Relaxed structures from a DFT study of these cases:
- a 2-atom Bi cluster on bare cubic TaN(100), distorted
- a single Bi adatom on bare cubic TaN(100), distorted
- a 3-atom Bi cluster on bare cubic TaN(100), distorted
- a 4-atom Bi cluster on bare cubic TaN(100), distorted
- a 5-atom Bi cluster on bare cubic TaN(100), distorted
- a 6-atom Bi cluster on bare cubic TaN(100), distorted

They can include metastable forms and reference structures, such as a clean host or a free molecule. Learned potentials proposed many of the starting structures, and made any amorphous part.

A slab (Bi4N48Ta48), relaxed in PBEsol with the first 32 atoms held:
100
Lattice="12.4087 0 0 0 12.4087 0 0 0 23.4" pbc="T T F"
N 0 0 2
N 3.102 0 2
N 6.204 0 2
N 9.307 0 2
Ta 1.551 1.551 2
Ta 4.653 1.551 2
Ta 7.755 1.551 2
Ta 10.858 1.551 2
N 0 3.102 2
N 3.102 3.102 2
N 6.204 3.102 2
N 9.307 3.102 2
Ta 1.551 4.653 2
Ta 4.653 4.653 2
Ta 7.755 4.653 2
Ta 10.858 4.653 2
N 0 6.204 2
N 3.102 6.204 2
N 6.204 6.204 2
N 9.307 6.204 2
Ta 1.551 7.755 2
Ta 4.653 7.755 2
Ta 7.755 7.755 2
Ta 10.858 7.755 2
N 0 9.306 2
N 3.102 9.306 2
N 6.204 9.306 2
N 9.307 9.306 2
Ta 1.551 10.858 2
Ta 4.653 10.858 2
Ta 7.755 10.858 2
Ta 10.858 10.858 2
Ta 6.368 0.006 4.111
N 4.679 1.381 4.125
N 10.857 1.384 4.12
N 1.562 1.723 4.098
N 7.766 1.716 4.089
Ta 3.293 3.102 4.145
Ta 6.048 3.102 4.13
N 1.562 4.481 4.099
N 7.766 4.488 4.088
N 4.679 4.823 4.125
N 10.858 4.82 4.12
Ta 0.151 6.2 4.15
Ta 6.368 6.198 4.111
N 4.661 7.591 4.119
N 10.865 7.577 4.114
N 1.541 7.919 4.115
N 7.755 7.932 4.12
Ta 6.053 9.306 4.143
Ta 12.253 9.306 4.131
N 1.541 10.693 4.115
N 7.755 10.68 4.119
N 4.661 11.021 4.119
N 10.865 11.035 4.114
Ta 0.151 0.004 4.15
Ta 2.998 0.017 4.209
Ta 9.167 0.007 4.224
Ta 9.413 3.102 4.245
Ta 12.267 3.102 4.152
Ta 2.998 6.187 4.21
Ta 9.166 6.197 4.224
Ta 3.216 9.306 4.222
Ta 9.43 9.306 4.198
Ta 1.549 1.483 6.199
Ta 10.811 1.571 6.205
Ta 10.81 4.632 6.205
Ta 1.55 4.721 6.199
N 6.183 6.28 6.239
Ta 7.845 7.724 6.22
Ta 1.602 7.771 6.202
Ta 4.569 7.823 6.219
Ta 10.813 7.771 6.203
Ta 1.602 10.842 6.202
Ta 4.568 10.79 6.219
Ta 10.813 10.841 6.203
Ta 7.845 10.889 6.22
N 6.183 12.333 6.239
Ta 7.786 1.48 6.309
N 2.975 3.102 6.295
N 6.245 3.102 6.278
Ta 7.785 4.724 6.309
Ta 4.622 1.619 6.413
N 12.387 3.102 6.438
Ta 4.621 4.586 6.413
N 6.203 9.306 6.383
N 12.394 9.306 6.449
N 9.281 3.102 6.546
N 0.001 6.229 6.452
N 3.106 6.216 6.515
N 0.001 12.384 6.453
N 3.106 12.398 6.514
N 9.369 6.212 6.575
N 9.304 9.306 6.611
N 9.369 12.401 6.575
N 3.049 9.306 6.656
Bi 6.339 0.821 8.864
Bi 3.799 3.102 8.929
Bi 6.338 5.383 8.864
Bi 6.156 3.102 10.807

A slab (Bi4N48Ta48), relaxed in PBEsol with the first 32 atoms held:
100
Lattice="12.4087 0 0 0 12.4087 0 0 0 23.4" pbc="T T F"
N 0 0 2
N 3.102 0 2
N 6.204 0 2
N 9.307 0 2
Ta 1.551 1.551 2
Ta 4.653 1.551 2
Ta 7.755 1.551 2
Ta 10.858 1.551 2
N 0 3.102 2
N 3.102 3.102 2
N 6.204 3.102 2
N 9.307 3.102 2
Ta 1.551 4.653 2
Ta 4.653 4.653 2
Ta 7.755 4.653 2
Ta 10.858 4.653 2
N 0 6.204 2
N 3.102 6.204 2
N 6.204 6.204 2
N 9.307 6.204 2
Ta 1.551 7.755 2
Ta 4.653 7.755 2
Ta 7.755 7.755 2
Ta 10.858 7.755 2
N 0 9.306 2
N 3.102 9.306 2
N 6.204 9.306 2
N 9.307 9.306 2
Ta 1.551 10.858 2
Ta 4.653 10.858 2
Ta 7.755 10.858 2
Ta 10.858 10.858 2
Ta 0.171 0.014 4.127
Ta 6.371 0.003 4.11
N 4.672 1.39 4.123
N 10.861 1.379 4.112
N 1.583 1.72 4.121
N 7.742 1.725 4.111
Ta 3.267 3.106 4.14
N 1.535 4.498 4.117
N 7.75 4.472 4.102
N 4.685 4.845 4.106
N 10.885 4.802 4.122
Ta 0.139 6.216 4.13
Ta 6.382 6.207 4.147
N 4.671 7.584 4.124
N 10.856 7.59 4.122
N 1.563 7.922 4.125
N 7.743 7.929 4.109
Ta 12.276 9.301 4.146
N 1.548 10.689 4.08
N 7.744 10.686 4.113
N 4.663 11.028 4.098
N 10.875 11.02 4.112
Ta 2.97 0.006 4.157
Ta 6.029 3.099 4.165
Ta 9.423 3.093 4.216
Ta 12.295 3.07 4.161
Ta 2.991 6.201 4.22
Ta 9.183 6.199 4.174
Ta 3.231 9.33 4.242
Ta 6.032 9.317 4.161
Ta 9.412 9.313 4.211
Ta 9.186 12.406 4.199
N 6.274 0.003 6.245
Ta 7.833 1.559 6.207
Ta 10.773 1.613 6.213
Ta 7.824 4.639 6.194
Ta 10.769 4.592 6.21
Ta 4.601 4.698 6.204
Ta 1.618 4.767 6.22
Ta 1.625 7.713 6.213
Ta 4.582 7.752 6.21
Ta 7.83 7.771 6.204
Ta 10.779 7.8 6.21
Ta 7.843 10.814 6.219
Ta 10.774 10.771 6.22
N 12.312 12.392 6.249
N 3.055 3.161 6.307
Ta 4.64 10.839 6.295
Ta 1.589 10.94 6.31
Ta 1.567 1.49 6.413
Ta 4.575 1.567 6.427
N 6.197 3.119 6.392
N 12.393 3.12 6.396
N 6.24 6.208 6.421
N 12.391 6.211 6.4
N 6.205 9.271 6.41
N 12.402 9.282 6.392
N 3.138 12.4 6.354
N 9.322 12.395 6.534
N 9.32 6.197 6.572
N 3.073 9.315 6.554
N 9.272 3.111 6.678
N 3.133 6.225 6.655
N 9.285 9.28 6.71
Bi 3.058 2.339 8.941
Bi 0.818 12.217 8.896
Bi 5.382 12.225 8.865
Bi 3.118 0.006 10.826

A slab (Bi4N48Ta48, net moment 0.3 μB), relaxed in r2SCAN+rVV10 with the first 32 atoms held:
100
Lattice="12.4087 0 0 0 12.4087 0 0 0 23.4" pbc="T T F"
N 0 0 2
N 3.102 0 2
N 6.204 0 2
N 9.307 0 2
Ta 1.551 1.551 2
Ta 4.653 1.551 2
Ta 7.755 1.551 2
Ta 10.858 1.551 2
N 0 3.102 2
N 3.102 3.102 2
N 6.204 3.102 2
N 9.307 3.102 2
Ta 1.551 4.653 2
Ta 4.653 4.653 2
Ta 7.755 4.653 2
Ta 10.858 4.653 2
N 0 6.204 2
N 3.102 6.204 2
N 6.204 6.204 2
N 9.307 6.204 2
Ta 1.551 7.755 2
Ta 4.653 7.755 2
Ta 7.755 7.755 2
Ta 10.858 7.755 2
N 0 9.306 2
N 3.102 9.306 2
N 6.204 9.306 2
N 9.307 9.306 2
Ta 1.551 10.858 2
Ta 4.653 10.858 2
Ta 7.755 10.858 2
Ta 10.858 10.858 2
Ta 2.911 0.021 4.146
Ta 9.147 -0.001 4.148
N 4.622 1.378 4.088
N 7.781 1.735 4.097
N 1.563 1.762 4.099
Ta 3.307 3.138 4.142
Ta 6.025 3.115 4.144
Ta 9.47 3.117 4.134
N 1.541 4.489 4.064
N 7.773 4.495 4.066
N 4.669 4.816 4.121
N 10.843 4.852 4.106
Ta 2.953 6.183 4.147
Ta 9.124 6.229 4.141
N 4.652 7.589 4.061
N 1.605 7.925 4.103
N 7.772 7.97 4.114
Ta 9.474 9.345 4.124
N 1.593 10.69 4.139
N 4.648 11.067 4.11
N 10.863 11.059 4.142
Ta 0.142 0.013 4.219
N 10.844 1.385 4.172
Ta 0.159 6.213 4.237
Ta 6.335 6.208 4.206
N 10.842 7.598 4.159
Ta 3.296 9.312 4.159
Ta 12.33 9.306 4.228
N 7.745 10.701 4.171
Ta 6.318 0.038 4.293
Ta 12.296 3.126 4.271
Ta 6.057 9.304 4.267
Ta 7.701 1.444 6.217
Ta 1.457 1.452 6.214
Ta 10.939 1.593 6.236
Ta 10.95 4.556 6.209
Ta 7.663 7.723 6.222
Ta 1.42 7.814 6.241
Ta 10.949 7.812 6.237
Ta 10.965 10.748 6.241
Ta 1.432 10.785 6.242
Ta 4.69 10.795 6.219
Ta 7.663 10.903 6.243
N 3.133 3.129 6.26
N 6.2 3.183 6.309
Ta 1.556 4.667 6.323
Ta 7.644 4.761 6.345
N 6.061 6.139 6.331
N 3.128 6.171 6.274
Ta 4.694 7.731 6.335
Ta 4.748 1.644 6.367
N 9.323 3.093 6.372
N 9.329 6.211 6.352
N 3.076 9.314 6.429
N 9.309 9.302 6.406
N 3.068 12.375 6.356
N 9.305 12.392 6.421
N 0.063 3.075 6.634
N 12.357 6.199 6.575
N 6.241 9.328 6.625
N 6.13 12.377 6.628
N 12.361 12.378 6.643
N -0.001 9.291 6.895
Ta 4.633 4.648 7.023
Bi 4.688 2.487 9.211
Bi 2.476 4.675 9.2
Bi 6.872 4.757 9.203
Bi 4.627 6.889 9.211

A slab (Bi4N48Ta48, net moment 0.2 μB), relaxed in RPBE with the first 32 atoms held:
100
Lattice="12.4087 0 0 0 12.4087 0 0 0 23.4" pbc="T T F"
N 0 0 2
N 3.102 0 2
N 6.204 0 2
N 9.307 0 2
Ta 1.551 1.551 2
Ta 4.653 1.551 2
Ta 7.755 1.551 2
Ta 10.858 1.551 2
N 0 3.102 2
N 3.102 3.102 2
N 6.204 3.102 2
N 9.307 3.102 2
Ta 1.551 4.653 2
Ta 4.653 4.653 2
Ta 7.755 4.653 2
Ta 10.858 4.653 2
N 0 6.204 2
N 3.102 6.204 2
N 6.204 6.204 2
N 9.307 6.204 2
Ta 1.551 7.755 2
Ta 4.653 7.755 2
Ta 7.755 7.755 2
Ta 10.858 7.755 2
N 0 9.306 2
N 3.102 9.306 2
N 6.204 9.306 2
N 9.307 9.306 2
Ta 1.551 10.858 2
Ta 4.653 10.858 2
Ta 7.755 10.858 2
Ta 10.858 10.858 2
N 4.635 1.382 4.12
N 7.773 1.718 4.145
N 1.545 4.501 4.104
N 7.759 4.487 4.105
N 10.854 4.833 4.149
N 4.664 7.597 4.104
N 1.579 7.901 4.146
Ta 2.951 0.008 4.194
N 10.851 1.398 4.186
N 1.555 1.728 4.154
Ta 3.272 3.121 4.184
Ta 6.046 3.103 4.194
Ta 9.447 3.119 4.203
N 4.665 4.792 4.152
Ta 2.983 6.181 4.19
Ta 6.327 6.194 4.224
Ta 9.14 6.205 4.206
N 10.843 7.601 4.173
N 7.761 7.938 4.151
Ta 3.26 9.292 4.219
Ta 9.441 9.336 4.194
Ta 12.323 9.31 4.247
N 1.582 10.695 4.173
N 7.733 10.707 4.193
N 4.657 11.029 4.163
N 10.856 11.031 4.188
Ta 9.167 12.4 4.202
Ta 0.115 0.002 4.26
Ta 6.312 0.031 4.332
Ta 12.31 3.122 4.316
Ta 0.14 6.204 4.295
Ta 6.069 9.288 4.329
Ta 1.454 1.45 6.31
Ta 7.748 1.457 6.305
Ta 10.917 1.559 6.316
Ta 10.926 4.592 6.295
Ta 1.442 7.818 6.323
Ta 7.723 7.773 6.296
Ta 10.939 7.811 6.312
Ta 1.445 10.812 6.323
Ta 4.687 10.807 6.315
Ta 10.942 10.786 6.335
Ta 7.685 10.861 6.327
Ta 4.721 1.635 6.447
N 3.137 3.133 6.357
N 6.188 3.167 6.402
Ta 1.572 4.668 6.42
Ta 7.675 4.706 6.43
N 6.112 6.148 6.403
N 3.149 6.163 6.361
Ta 4.686 7.739 6.432
N 9.319 3.086 6.503
N 9.336 6.218 6.469
N 3.076 9.321 6.548
N 3.075 12.378 6.474
N 9.314 9.304 6.574
N 9.312 12.379 6.561
N 0.031 3.076 6.72
N 12.371 6.205 6.676
N 6.229 9.318 6.747
N 6.17 12.38 6.71
N 12.374 12.386 6.808
N 12.406 9.297 6.987
Ta 4.651 4.65 7.145
Bi 4.694 2.449 9.368
Bi 2.452 4.673 9.367
Bi 6.92 4.712 9.357
Bi 4.647 6.898 9.374

A slab (Bi4N48Ta48, net moment 0.4 μB), relaxed in r2SCAN+rVV10 with the first 32 atoms held:
100
Lattice="12.4087 0 0 0 12.4087 0 0 0 23.4" pbc="T T F"
N 0 0 2
N 3.102 0 2
N 6.204 0 2
N 9.307 0 2
Ta 1.551 1.551 2
Ta 4.653 1.551 2
Ta 7.755 1.551 2
Ta 10.858 1.551 2
N 0 3.102 2
N 3.102 3.102 2
N 6.204 3.102 2
N 9.307 3.102 2
Ta 1.551 4.653 2
Ta 4.653 4.653 2
Ta 7.755 4.653 2
Ta 10.858 4.653 2
N 0 6.204 2
N 3.102 6.204 2
N 6.204 6.204 2
N 9.307 6.204 2
Ta 1.551 7.755 2
Ta 4.653 7.755 2
Ta 7.755 7.755 2
Ta 10.858 7.755 2
N 0 9.306 2
N 3.102 9.306 2
N 6.204 9.306 2
N 9.307 9.306 2
Ta 1.551 10.858 2
Ta 4.653 10.858 2
Ta 7.755 10.858 2
Ta 10.858 10.858 2
Ta 0.181 0.008 4.145
Ta 6.379 0.021 4.099
N 1.536 1.749 4.083
N 7.765 1.735 4.102
Ta 3.307 3.112 4.108
Ta 6.026 3.109 4.124
Ta 12.224 3.116 4.121
N 1.542 4.477 4.098
N 7.771 4.487 4.089
N 10.864 4.852 4.125
Ta 0.179 6.213 4.146
Ta 6.374 6.195 4.102
N 4.657 7.585 4.145
N 1.542 7.94 4.112
N 7.729 7.946 4.13
Ta 6.024 9.314 4.126
Ta 12.229 9.314 4.12
N 1.54 10.688 4.143
N 7.735 10.686 4.141
N 4.655 11.048 4.12
N 10.869 11.056 4.114
N 4.677 1.392 4.155
N 10.876 1.379 4.175
N 4.679 4.822 4.174
Ta 2.992 6.181 4.245
N 10.871 7.576 4.152
Ta 9.42 9.311 4.227
Ta 2.987 0.033 4.254
Ta 9.165 0.015 4.261
Ta 9.418 3.107 4.295
Ta 9.161 6.212 4.262
Ta 3.217 9.314 4.258
Ta 1.626 1.445 6.2
Ta 10.77 1.598 6.243
Ta 10.764 4.599 6.214
Ta 1.601 4.753 6.204
N 6.187 6.275 6.229
Ta 7.87 7.707 6.239
Ta 1.643 7.766 6.207
Ta 4.573 7.83 6.24
Ta 10.802 7.777 6.23
Ta 1.642 10.833 6.224
Ta 4.573 10.774 6.229
Ta 10.797 10.812 6.209
Ta 7.87 10.904 6.242
N 6.186 12.338 6.217
Ta 7.811 1.461 6.342
N 3.008 3.11 6.252
N 6.217 3.108 6.268
Ta 7.801 4.74 6.337
N 12.382 3.102 6.371
N 0.01 6.221 6.423
N 6.209 9.306 6.375
N 12.404 9.305 6.427
N 0.017 12.394 6.41
Ta 4.622 1.611 6.537
N 9.234 3.102 6.628
Ta 4.625 4.596 6.571
N 3.146 6.225 6.574
N 9.4 6.213 6.642
N 3.152 12.374 6.573
N 9.407 12.393 6.64
N 3.06 9.303 6.747
N 9.292 9.303 6.681
Bi 6.36 0.774 8.888
Bi 6.366 5.417 8.905
Bi 3.649 3.092 8.954
Bi 6.064 3.087 10.784

A slab (Bi4N48Ta48), relaxed in RPBE with the first 32 atoms held:
100
Lattice="12.4087 0 0 0 12.4087 0 0 0 23.4" pbc="T T F"
N 0 0 2
N 3.102 0 2
N 6.204 0 2
N 9.307 0 2
Ta 1.551 1.551 2
Ta 4.653 1.551 2
Ta 7.755 1.551 2
Ta 10.858 1.551 2
N 0 3.102 2
N 3.102 3.102 2
N 6.204 3.102 2
N 9.307 3.102 2
Ta 1.551 4.653 2
Ta 4.653 4.653 2
Ta 7.755 4.653 2
Ta 10.858 4.653 2
N 0 6.204 2
N 3.102 6.204 2
N 6.204 6.204 2
N 9.307 6.204 2
Ta 1.551 7.755 2
Ta 4.653 7.755 2
Ta 7.755 7.755 2
Ta 10.858 7.755 2
N 0 9.306 2
N 3.102 9.306 2
N 6.204 9.306 2
N 9.307 9.306 2
Ta 1.551 10.858 2
Ta 4.653 10.858 2
Ta 7.755 10.858 2
Ta 10.858 10.858 2
N 1.588 1.722 4.135
N 7.767 1.712 4.119
N 1.588 4.482 4.135
N 7.767 4.492 4.119
Ta 0.149 0.009 4.204
Ta 6.367 0.001 4.154
N 4.683 1.38 4.189
N 10.855 1.407 4.183
Ta 3.311 3.102 4.154
Ta 6.05 3.102 4.171
Ta 12.303 3.102 4.235
N 4.682 4.824 4.189
N 10.855 4.797 4.182
Ta 0.148 6.195 4.204
Ta 6.366 6.203 4.154
N 4.66 7.599 4.167
N 10.872 7.577 4.172
N 1.538 7.908 4.153
N 7.748 7.924 4.152
Ta 6.057 9.306 4.207
Ta 9.414 9.306 4.243
Ta 12.27 9.306 4.204
N 1.538 10.704 4.153
N 7.748 10.689 4.152
N 4.66 11.013 4.168
N 10.872 11.036 4.172
Ta 2.998 0.005 4.255
Ta 9.175 0.007 4.279
Ta 2.998 6.198 4.255
Ta 9.175 6.197 4.279
Ta 3.199 9.306 4.291
Ta 9.397 3.102 4.367
Ta 1.527 1.508 6.283
Ta 10.825 1.6 6.321
N 3.021 3.102 6.348
Ta 10.825 4.604 6.321
Ta 1.526 4.697 6.283
N 6.188 6.269 6.308
Ta 1.607 7.817 6.302
Ta 4.562 7.833 6.324
Ta 7.869 7.792 6.311
Ta 10.809 7.817 6.319
Ta 1.607 10.796 6.302
Ta 4.562 10.78 6.324
Ta 7.869 10.821 6.311
Ta 10.809 10.795 6.319
N 6.188 12.343 6.308
Ta 7.78 1.496 6.414
N 6.219 3.102 6.383
Ta 7.78 4.708 6.414
N 12.407 6.237 6.542
N 6.212 9.306 6.513
N 12.407 12.376 6.541
N 3.103 -0.001 6.587
Ta 4.631 1.616 6.641
N 12.404 3.102 6.642
Ta 4.631 4.588 6.642
N 3.103 6.205 6.587
N 12.403 9.306 6.631
N 9.28 3.102 6.739
N 9.376 6.212 6.661
N 9.376 12.4 6.661
N 3.07 9.306 6.927
N 9.32 9.306 6.931
Bi 6.394 0.771 9.056
Bi 3.692 3.102 9.122
Bi 6.394 5.433 9.056
Bi 6.126 3.102 11.009

A slab (Bi5N48Ta48), relaxed in PBEsol with the first 32 atoms held:
101
Lattice="12.4087 0 0 0 12.4087 0 0 0 23.4" pbc="T T F"
N 0 0 2
N 3.102 0 2
N 6.204 0 2
N 9.307 0 2
Ta 1.551 1.551 2
Ta 4.653 1.551 2
Ta 7.755 1.551 2
Ta 10.858 1.551 2
N 0 3.102 2
N 3.102 3.102 2
N 6.204 3.102 2
N 9.307 3.102 2
Ta 1.551 4.653 2
Ta 4.653 4.653 2
Ta 7.755 4.653 2
Ta 10.858 4.653 2
N 0 6.204 2
N 3.102 6.204 2
N 6.204 6.204 2
N 9.307 6.204 2
Ta 1.551 7.755 2
Ta 4.653 7.755 2
Ta 7.755 7.755 2
Ta 10.858 7.755 2
N 0 9.306 2
N 3.102 9.306 2
N 6.204 9.306 2
N 9.307 9.306 2
Ta 1.551 10.858 2
Ta 4.653 10.858 2
Ta 7.755 10.858 2
Ta 10.858 10.858 2
N 4.655 1.39 4.091
N 10.849 1.386 4.094
N 1.55 1.718 4.1
N 7.759 1.71 4.062
Ta 6.06 3.102 4.134
Ta 12.24 3.102 4.119
N 1.55 4.486 4.1
N 7.759 4.494 4.062
N 4.656 4.814 4.09
N 10.85 4.818 4.094
N 4.65 7.586 4.117
N 10.855 7.584 4.115
N 1.532 7.917 4.113
N 7.74 7.92 4.119
Ta 12.249 9.307 4.141
N 1.532 10.695 4.113
N 7.74 10.693 4.119
N 4.65 11.027 4.117
N 10.855 11.029 4.115
Ta 0.137 0.013 4.157
Ta 2.98 0.014 4.214
Ta 6.349 0.018 4.173
Ta 9.171 0.018 4.229
Ta 3.257 3.102 4.218
Ta 9.434 3.102 4.213
Ta 0.137 6.192 4.156
Ta 2.98 6.19 4.213
Ta 6.349 6.186 4.173
Ta 9.171 6.186 4.229
Ta 3.213 9.306 4.186
Ta 6.048 9.306 4.154
Ta 9.42 9.306 4.193
Ta 1.579 1.481 6.207
N 0.056 3.102 6.243
Ta 1.579 4.723 6.207
Ta 7.81 7.75 6.21
Ta 1.612 7.756 6.198
Ta 4.617 7.793 6.204
Ta 10.822 7.793 6.201
Ta 4.617 10.819 6.204
Ta 10.821 10.819 6.201
Ta 1.612 10.857 6.199
Ta 7.811 10.863 6.21
Ta 7.778 1.496 6.306
Ta 4.59 1.636 6.338
Ta 10.806 1.618 6.326
N 6.239 3.102 6.265
Ta 4.59 4.568 6.338
Ta 10.805 4.585 6.326
Ta 7.778 4.708 6.306
N 2.978 3.102 6.45
N 9.226 3.102 6.428
N 0.004 6.236 6.413
N 6.178 6.241 6.401
N 0.005 9.306 6.44
N 6.209 9.306 6.445
N 0.004 12.377 6.413
N 6.178 12.372 6.4
N 9.355 6.227 6.539
N 9.355 12.386 6.539
N 3.129 6.222 6.556
N 3.091 9.306 6.609
N 9.298 9.306 6.605
N 3.129 12.391 6.556
Bi 11.543 3.102 8.87
Bi 4.535 3.103 9.047
Bi 7.21 1.483 9.217
Bi 7.211 4.72 9.217
Bi 9.241 3.1 10.748

A slab (Bi5N48Ta48), relaxed in PBEsol with the first 32 atoms held:
101
Lattice="12.4087 0 0 0 12.4087 0 0 0 23.4" pbc="T T F"
N 0 0 2
N 3.102 0 2
N 6.204 0 2
N 9.307 0 2
Ta 1.551 1.551 2
Ta 4.653 1.551 2
Ta 7.755 1.551 2
Ta 10.858 1.551 2
N 0 3.102 2
N 3.102 3.102 2
N 6.204 3.102 2
N 9.307 3.102 2
Ta 1.551 4.653 2
Ta 4.653 4.653 2
Ta 7.755 4.653 2
Ta 10.858 4.653 2
N 0 6.204 2
N 3.102 6.204 2
N 6.204 6.204 2
N 9.307 6.204 2
Ta 1.551 7.755 2
Ta 4.653 7.755 2
Ta 7.755 7.755 2
Ta 10.858 7.755 2
N 0 9.306 2
N 3.102 9.306 2
N 6.204 9.306 2
N 9.307 9.306 2
Ta 1.551 10.858 2
Ta 4.653 10.858 2
Ta 7.755 10.858 2
Ta 10.858 10.858 2
N 4.644 1.375 4.113
N 10.839 1.38 4.081
N 1.572 1.717 4.066
N 7.775 1.716 4.116
Ta 3.259 3.104 4.142
N 1.551 4.475 4.112
N 7.761 4.479 4.117
N 4.644 4.825 4.124
N 10.871 4.813 4.119
Ta 9.157 6.182 4.149
N 4.621 7.603 4.109
N 10.858 7.565 4.105
N 1.546 7.914 4.066
N 7.769 7.923 4.116
Ta 3.217 9.338 4.134
N 1.528 10.72 4.138
N 7.764 10.672 4.113
N 4.665 11.018 4.071
N 10.853 11.023 4.065
Ta 2.927 12.383 4.131
Ta 0.153 0.009 4.152
Ta 6.088 3.095 4.202
Ta 9.478 3.094 4.15
Ta 12.274 3.064 4.227
Ta 0.144 6.215 4.238
Ta 2.939 6.212 4.158
Ta 6.319 6.211 4.192
Ta 6.059 9.306 4.226
Ta 9.48 9.3 4.164
Ta 12.278 9.314 4.157
Ta 6.325 12.392 4.219
Ta 9.163 12.4 4.156
Ta 7.707 1.539 6.21
Ta 4.758 1.641 6.207
Ta 4.74 4.646 6.205
Ta 10.937 4.634 6.215
Ta 1.515 4.692 6.202
Ta 7.7 4.694 6.208
Ta 7.712 7.748 6.198
Ta 10.872 7.732 6.194
Ta 4.738 7.764 6.223
Ta 7.697 10.894 6.201
Ta 1.508 1.432 6.312
Ta 1.534 7.754 6.304
N 0.061 9.34 6.313
N 3.055 9.33 6.267
Ta 4.64 10.797 6.311
Ta 10.928 10.802 6.312
N 0.021 12.333 6.304
N 3.097 12.382 6.281
Ta 10.854 1.628 6.357
N 3.137 3.123 6.378
N 9.283 3.146 6.39
N 3.134 6.181 6.404
N 9.289 9.287 6.405
N 9.274 12.397 6.372
N 6.18 0.006 6.548
N 0.072 3.114 6.487
N 9.298 6.203 6.458
N 6.25 3.125 6.627
N 6.202 6.218 6.639
N 12.392 6.196 6.578
N 6.254 9.307 6.56
Ta 1.552 10.851 6.987
Bi 1.644 8.59 9.138
Bi 3.75 10.698 9.138
Bi 1.526 0.669 9.184
Bi 10.9 1.451 9.22
Bi 11.693 10.82 9.185

A slab (Bi5N48Ta48), relaxed in PBEsol with the first 32 atoms held:
101
Lattice="12.4087 0 0 0 12.4087 0 0 0 23.4" pbc="T T F"
N 0 0 2
N 3.102 0 2
N 6.204 0 2
N 9.307 0 2
Ta 1.551 1.551 2
Ta 4.653 1.551 2
Ta 7.755 1.551 2
Ta 10.858 1.551 2
N 0 3.102 2
N 3.102 3.102 2
N 6.204 3.102 2
N 9.307 3.102 2
Ta 1.551 4.653 2
Ta 4.653 4.653 2
Ta 7.755 4.653 2
Ta 10.858 4.653 2
N 0 6.204 2
N 3.102 6.204 2
N 6.204 6.204 2
N 9.307 6.204 2
Ta 1.551 7.755 2
Ta 4.653 7.755 2
Ta 7.755 7.755 2
Ta 10.858 7.755 2
N 0 9.306 2
N 3.102 9.306 2
N 6.204 9.306 2
N 9.307 9.306 2
Ta 1.551 10.858 2
Ta 4.653 10.858 2
Ta 7.755 10.858 2
Ta 10.858 10.858 2
N 4.657 1.377 4.119
N 10.859 1.375 4.12
N 1.572 1.717 4.116
N 7.778 1.72 4.122
Ta 3.268 3.102 4.128
Ta 9.471 3.102 4.144
N 1.572 4.487 4.116
N 7.778 4.485 4.122
N 4.657 4.827 4.119
N 10.859 4.829 4.12
Ta 2.962 6.215 4.145
N 4.663 7.586 4.098
N 10.855 7.593 4.093
N 1.558 7.925 4.099
N 7.751 7.919 4.061
Ta 3.279 9.307 4.109
Ta 9.457 9.307 4.127
N 1.558 10.688 4.099
N 7.751 10.694 4.062
N 4.663 11.027 4.098
N 10.855 11.02 4.093
Ta 2.963 12.399 4.145
Ta 6.098 3.102 4.2
Ta 12.302 3.102 4.194
Ta 0.119 6.222 4.223
Ta 6.34 6.225 4.239
Ta 9.157 6.224 4.162
Ta 6.081 9.306 4.223
Ta 12.26 9.306 4.233
Ta 0.119 12.391 4.223
Ta 6.341 12.389 4.239
Ta 9.157 12.389 4.163
Ta 1.476 1.554 6.198
Ta 4.713 1.597 6.202
Ta 7.688 1.558 6.21
Ta 10.914 1.595 6.204
Ta 1.476 4.65 6.198
Ta 4.713 4.607 6.202
Ta 7.688 4.647 6.21
Ta 10.915 4.609 6.204
Ta 1.517 7.679 6.208
N 3.056 9.306 6.226
Ta 1.516 10.933 6.208
Ta 7.729 7.698 6.306
Ta 4.717 7.833 6.324
Ta 10.939 7.85 6.347
N 9.28 9.306 6.256
Ta 4.718 10.779 6.325
Ta 10.939 10.764 6.347
Ta 7.729 10.914 6.307
N 3.098 0.035 6.388
N 9.331 0.04 6.377
N 3.102 3.102 6.418
N 9.309 3.102 6.429
N 3.098 6.169 6.388
N 9.331 6.164 6.377
N 6.297 9.306 6.442
N 0.143 9.306 6.47
N 6.155 0.021 6.55
N 12.378 0.016 6.572
N 0.019 3.102 6.637
N 6.221 3.102 6.643
N 6.155 6.182 6.551
N 12.378 6.188 6.571
Bi 3.961 9.306 8.865
Bi 10.984 9.305 9.047
Bi 8.299 7.688 9.221
Bi 8.295 10.912 9.226
Bi 6.259 9.297 10.75
